Relaxed structures: P-3m1 Ge2Sb2Te5(0001) on R-3m MgAl2Se4(0001)

7 cells of Ge2Sb2Te5(0001) on 9 of MgAl2Se4(0001), with [41-50] along [1-210]; the film is strained by +3.5% and +3.5% in the plane and −3.4% along its normal. The learned potential PET-MAD placed the film on the substrate, for up to three pairs of terminations. DFT then relaxed up to 6 Å on each side of the interface, with the rest of the substrate held and the rest of the film rigid, and the same atoms of each slab alone.

The interface (36 Al, 28 Ge, 18 Mg, 28 Sb, 72 Se and 70 Te atoms), relaxed in r2SCAN+rVV10:
252
Lattice="11.6225 0 0 -5.8112 10.0654 0 0 0 71.68" pbc="T T F"
Se 1.94 1.104 7.522
Se 5.815 1.104 7.522
Se 9.689 1.104 7.522
Se 0.003 4.459 7.522
Se 3.877 4.459 7.522
Se 7.752 4.459 7.522
Se -1.934 7.814 7.522
Se 1.94 7.814 7.522
Se 5.815 7.814 7.522
Al 0.003 2.222 8.582
Al 3.877 2.222 8.582
Al 7.751 2.222 8.582
Al -1.934 5.577 8.582
Al 1.94 5.577 8.582
Al 5.814 5.577 8.582
Al -3.872 8.932 8.582
Al 0.003 8.932 8.582
Al 3.877 8.932 8.582
Se 0.001 2.236 10.865
Se 3.875 2.236 10.865
Se 7.749 2.236 10.865
Se -1.936 5.591 10.865
Se 1.938 5.591 10.865
Se 5.812 5.591 10.865
Se -3.873 8.946 10.865
Se 0.001 8.946 10.865
Se 3.875 8.946 10.865
Mg 1.937 1.118 12.299
Mg 5.811 1.118 12.299
Mg 9.685 1.118 12.299
Mg 0 4.473 12.299
Mg 3.874 4.473 12.299
Mg 7.748 4.473 12.299
Mg -1.937 7.829 12.299
Mg 1.937 7.829 12.299
Mg 5.811 7.829 12.299
Se 0 0 13.732
Se 3.874 0 13.732
Se 7.748 0 13.732
Se -1.937 3.355 13.732
Se 1.937 3.355 13.732
Se 5.811 3.355 13.732
Se -3.874 6.71 13.732
Se 0 6.71 13.732
Se 3.874 6.71 13.732
Al 0 0 16.016
Al 3.874 0 16.016
Al 7.748 0 16.016
Al -1.937 3.355 16.016
Al 1.937 3.355 16.016
Al 5.811 3.355 16.016
Al -3.874 6.71 16.016
Al 0 6.71 16.016
Al 3.874 6.71 16.016
Se 1.937 1.118 17.069
Se 5.811 1.118 17.069
Se 9.685 1.118 17.069
Se 0 4.473 17.069
Se 3.874 4.473 17.069
Se 7.748 4.473 17.069
Se -1.937 7.829 17.069
Se 1.937 7.829 17.069
Se 5.811 7.829 17.069
Se 0 0 20.387
Se 3.874 0 20.387
Se 7.748 0 20.387
Se -1.937 3.355 20.387
Se 1.937 3.355 20.387
Se 5.811 3.355 20.387
Se -3.874 6.71 20.387
Se 0 6.71 20.387
Se 3.874 6.71 20.387
Al 1.937 1.118 21.439
Al 5.811 1.118 21.439
Al 9.685 1.118 21.439
Al 0 4.473 21.439
Al 3.874 4.473 21.439
Al 7.748 4.473 21.439
Al -1.937 7.829 21.439
Al 1.937 7.829 21.439
Al 5.811 7.829 21.439
Se 1.937 1.118 23.724
Se 5.811 1.118 23.724
Se 9.685 1.118 23.724
Se 0 4.473 23.724
Se 3.874 4.473 23.724
Se 7.748 4.473 23.724
Se -1.937 7.829 23.724
Se 1.937 7.829 23.724
Se 5.811 7.829 23.724
Mg 0 0 25.156
Mg 3.874 0 25.156
Mg 7.748 0 25.156
Mg -1.937 3.355 25.156
Mg 1.937 3.355 25.156
Mg 5.811 3.355 25.156
Mg -3.874 6.71 25.156
Mg 0 6.71 25.156
Mg 3.874 6.71 25.156
Se 0 2.237 26.6
Se 3.868 2.232 26.593
Se 7.746 2.236 26.593
Se -1.931 5.587 26.588
Se 1.938 5.592 26.592
Se 5.811 5.591 26.569
Se -3.872 8.946 26.589
Se 0.002 8.946 26.602
Se 3.875 8.954 26.589
Al 5.808 5.59 28.85
Al 0.001 2.235 28.887
Al 3.855 2.23 28.878
Al 7.74 2.231 28.879
Al -1.925 5.573 28.872
Al 1.937 5.596 28.877
Al -3.862 8.94 28.873
Al 0.004 8.943 28.89
Al 3.883 8.964 28.874
Se 7.752 0.002 29.949
Se 9.675 3.341 29.942
Se 1.931 3.365 29.946
Se 5.789 3.359 29.907
Se 0.002 6.703 29.946
Se 3.886 6.725 29.903
Se 7.753 6.688 29.895
Se -5.791 10.061 29.937
Se -1.936 10.059 29.948
Te 9.998 0.223 33.527
Te 2.533 1.66 33.526
Te 6.726 3.094 33.538
Te -0.77 4.537 33.526
Te 0.041 8.856 33.515
Te 3.348 5.936 33.554
Te -4.117 7.449 33.558
Sb 4.891 1.193 35.155
Sb 9.055 2.638 35.176
Sb 1.569 4.076 35.176
Sb 5.711 5.504 35.19
Sb -1.753 6.961 35.172
Sb 2.386 8.399 35.169
Sb -5.08 9.832 35.173
Te 7.521 0.695 37.123
Te 4.203 3.576 37.129
Te 8.353 5.022 37.126
Te 0.872 6.457 37.132
Te 5.023 7.886 37.127
Te -2.439 9.336 37.123
Te 0.041 2.141 37.159
Ge 9.768 0.26 38.771
Ge 2.296 1.698 38.771
Ge 6.447 3.135 38.771
Ge -1.024 4.573 38.771
Ge 3.127 6.011 38.771
Ge 7.278 7.449 38.771
Ge -0.194 8.887 38.771
Te 5.018 1.181 40.449
Te 9.169 2.619 40.449
Te 1.697 4.056 40.449
Te 5.848 5.494 40.449
Te -1.623 6.932 40.449
Te 2.527 8.37 40.449
Te -4.944 9.808 40.449
Ge 7.261 0.741 42.144
Ge -0.211 2.178 42.144
Ge 3.94 3.616 42.144
Ge 8.091 5.054 42.144
Ge 0.619 6.492 42.144
Ge 4.77 7.93 42.144
Ge -2.701 9.368 42.144
Te 9.971 0.226 43.766
Te 2.5 1.664 43.766
Te 6.65 3.102 43.766
Te -0.821 4.54 43.766
Te 3.33 5.978 43.766
Te -4.142 7.416 43.766
Te 0.009 8.854 43.766
Sb 4.842 1.206 45.728
Sb 8.993 2.644 45.728
Sb 1.521 4.082 45.728
Sb 5.672 5.52 45.728
Sb -1.8 6.958 45.728
Sb 2.351 8.396 45.728
Sb -5.12 9.834 45.728
Te 7.467 0.706 47.36
Te -0.005 2.143 47.36
Te 4.146 3.581 47.36
Te 8.297 5.019 47.36
Te 0.825 6.457 47.36
Te 4.976 7.895 47.36
Te -2.495 9.333 47.36
Te 9.96 0.228 50.295
Te 2.489 1.666 50.295
Te 6.64 3.104 50.295
Te -0.832 4.542 50.295
Te 3.319 5.98 50.295
Te -4.153 7.418 50.295
Te -0.002 8.855 50.295
Sb 4.864 1.205 51.931
Sb 9.015 2.643 51.931
Sb 1.543 4.081 51.931
Sb 5.694 5.519 51.931
Sb -1.777 6.957 51.931
Sb 2.374 8.395 51.931
Sb -5.098 9.832 51.931
Te 7.492 0.704 53.883
Te 0.02 2.142 53.883
Te 4.171 3.579 53.883
Te 8.322 5.017 53.883
Te 0.85 6.455 53.883
Te 5.001 7.893 53.883
Te -2.47 9.331 53.883
Ge 9.768 0.26 55.52
Ge 2.296 1.698 55.52
Ge 6.447 3.135 55.52
Ge -1.024 4.573 55.52
Ge 3.127 6.011 55.52
Ge 7.278 7.449 55.52
Ge -0.194 8.887 55.52
Te 5.018 1.181 57.198
Te 9.169 2.619 57.198
Te 1.697 4.056 57.198
Te 5.848 5.494 57.198
Te -1.623 6.932 57.198
Te 2.527 8.37 57.198
Te -4.944 9.808 57.198
Ge 7.261 0.741 58.893
Ge -0.211 2.178 58.893
Ge 3.94 3.616 58.893
Ge 8.091 5.054 58.893
Ge 0.619 6.492 58.893
Ge 4.77 7.93 58.893
Ge -2.701 9.368 58.893
Te 9.994 0.225 60.547
Te 2.522 1.663 60.547
Te 6.673 3.101 60.547
Te -0.798 4.539 60.547
Te 3.352 5.977 60.547
Te -4.119 7.415 60.547
Te 0.032 8.852 60.547
Sb 4.855 1.211 62.51
Sb 9.006 2.649 62.51
Sb 1.534 4.087 62.51
Sb 5.685 5.525 62.51
Sb -1.787 6.963 62.51
Sb 2.364 8.4 62.51
Sb -5.107 9.838 62.51
Te 7.495 0.705 64.149
Te 0.023 2.143 64.149
Te 4.174 3.58 64.149
Te 8.325 5.018 64.149
Te 0.853 6.456 64.149
Te 5.004 7.894 64.149
Te -2.467 9.332 64.149

The strained slab of P-3m1 Ge2Sb2Te5(0001) alone (28 Ge, 28 Sb and 70 Te atoms), relaxed in r2SCAN+rVV10:
126
Lattice="11.6225 0 0 -5.8112 10.0654 0 0 0 44.8" pbc="T T F"
Te 10.01 0.22 7.097
Te 2.539 1.658 7.098
Te 6.69 3.095 7.096
Te -0.782 4.534 7.097
Te 3.369 5.971 7.096
Te -4.103 7.41 7.098
Te 0.048 8.848 7.096
Sb 4.89 1.198 8.734
Sb 9.04 2.636 8.734
Sb 1.568 4.075 8.734
Sb 5.719 5.511 8.733
Sb -1.751 6.95 8.734
Sb 2.398 8.388 8.734
Sb -5.073 9.826 8.734
Te 7.521 0.7 10.697
Te 0.049 2.138 10.696
Te 4.2 3.576 10.697
Te 8.351 5.014 10.696
Te 0.879 6.452 10.697
Te 5.03 7.89 10.696
Te -2.442 9.327 10.696
Ge 9.769 0.259 12.341
Ge 2.297 1.697 12.341
Ge 6.448 3.135 12.341
Ge -1.024 4.573 12.341
Ge 3.127 6.011 12.341
Ge 7.278 7.448 12.341
Ge -0.193 8.886 12.341
Te 5.019 1.18 14.02
Te 9.169 2.618 14.02
Te 1.698 4.056 14.02
Te 5.849 5.494 14.02
Te -1.623 6.931 14.02
Te 2.528 8.369 14.02
Te -4.944 9.807 14.02
Ge 7.261 0.74 15.715
Ge -0.21 2.178 15.715
Ge 3.941 3.615 15.715
Ge 8.091 5.054 15.715
Ge 0.62 6.491 15.715
Ge 4.771 7.929 15.715
Ge -2.701 9.367 15.715
Te 9.972 0.226 17.336
Te 2.5 1.664 17.336
Te 6.651 3.101 17.336
Te -0.821 4.539 17.336
Te 3.33 5.977 17.336
Te -4.141 7.415 17.336
Te 0.01 8.853 17.336
Sb 4.842 1.206 19.299
Sb 8.993 2.644 19.299
Sb 1.522 4.082 19.299
Sb 5.673 5.519 19.299
Sb -1.799 6.957 19.299
Sb 2.352 8.395 19.299
Sb -5.12 9.833 19.299
Te 7.467 0.705 20.93
Te -0.004 2.143 20.93
Te 4.147 3.581 20.93
Te 8.297 5.019 20.93
Te 0.826 6.456 20.93
Te 4.977 7.894 20.93
Te -2.495 9.332 20.93
Te 9.961 0.227 23.866
Te 2.489 1.665 23.866
Te 6.64 3.103 23.866
Te -0.831 4.541 23.866
Te 3.32 5.979 23.866
Te -4.152 7.417 23.866
Te -0.001 8.855 23.866
Sb 4.865 1.204 25.502
Sb 9.015 2.642 25.502
Sb 1.544 4.08 25.502
Sb 5.695 5.518 25.502
Sb -1.777 6.956 25.502
Sb 2.374 8.394 25.502
Sb -5.097 9.832 25.502
Te 7.492 0.703 27.454
Te 0.021 2.141 27.454
Te 4.172 3.579 27.454
Te 8.323 5.016 27.454
Te 0.851 6.454 27.454
Te 5.002 7.892 27.454
Te -2.47 9.33 27.454
Ge 9.769 0.259 29.09
Ge 2.297 1.697 29.09
Ge 6.448 3.135 29.09
Ge -1.024 4.573 29.09
Ge 3.127 6.011 29.09
Ge 7.278 7.448 29.09
Ge -0.193 8.886 29.09
Te 5.019 1.18 30.769
Te 9.169 2.618 30.769
Te 1.698 4.056 30.769
Te 5.849 5.494 30.769
Te -1.623 6.931 30.769
Te 2.528 8.369 30.769
Te -4.944 9.807 30.769
Ge 7.261 0.74 32.464
Ge -0.21 2.178 32.464
Ge 3.941 3.615 32.464
Ge 8.091 5.054 32.464
Ge 0.62 6.491 32.464
Ge 4.771 7.929 32.464
Ge -2.701 9.367 32.464
Te 9.994 0.224 34.118
Te 2.523 1.662 34.118
Te 6.674 3.1 34.118
Te -0.798 4.538 34.118
Te 3.353 5.976 34.118
Te -4.119 7.414 34.118
Te 0.032 8.852 34.118
Sb 4.855 1.21 36.08
Sb 9.006 2.648 36.08
Sb 1.535 4.086 36.08
Sb 5.686 5.524 36.08
Sb -1.786 6.962 36.08
Sb 2.365 8.4 36.08
Sb -5.107 9.838 36.08
Te 7.495 0.704 37.72
Te 0.024 2.142 37.72
Te 4.175 3.58 37.72
Te 8.326 5.018 37.72
Te 0.854 6.455 37.72
Te 5.005 7.893 37.72
Te -2.467 9.331 37.72
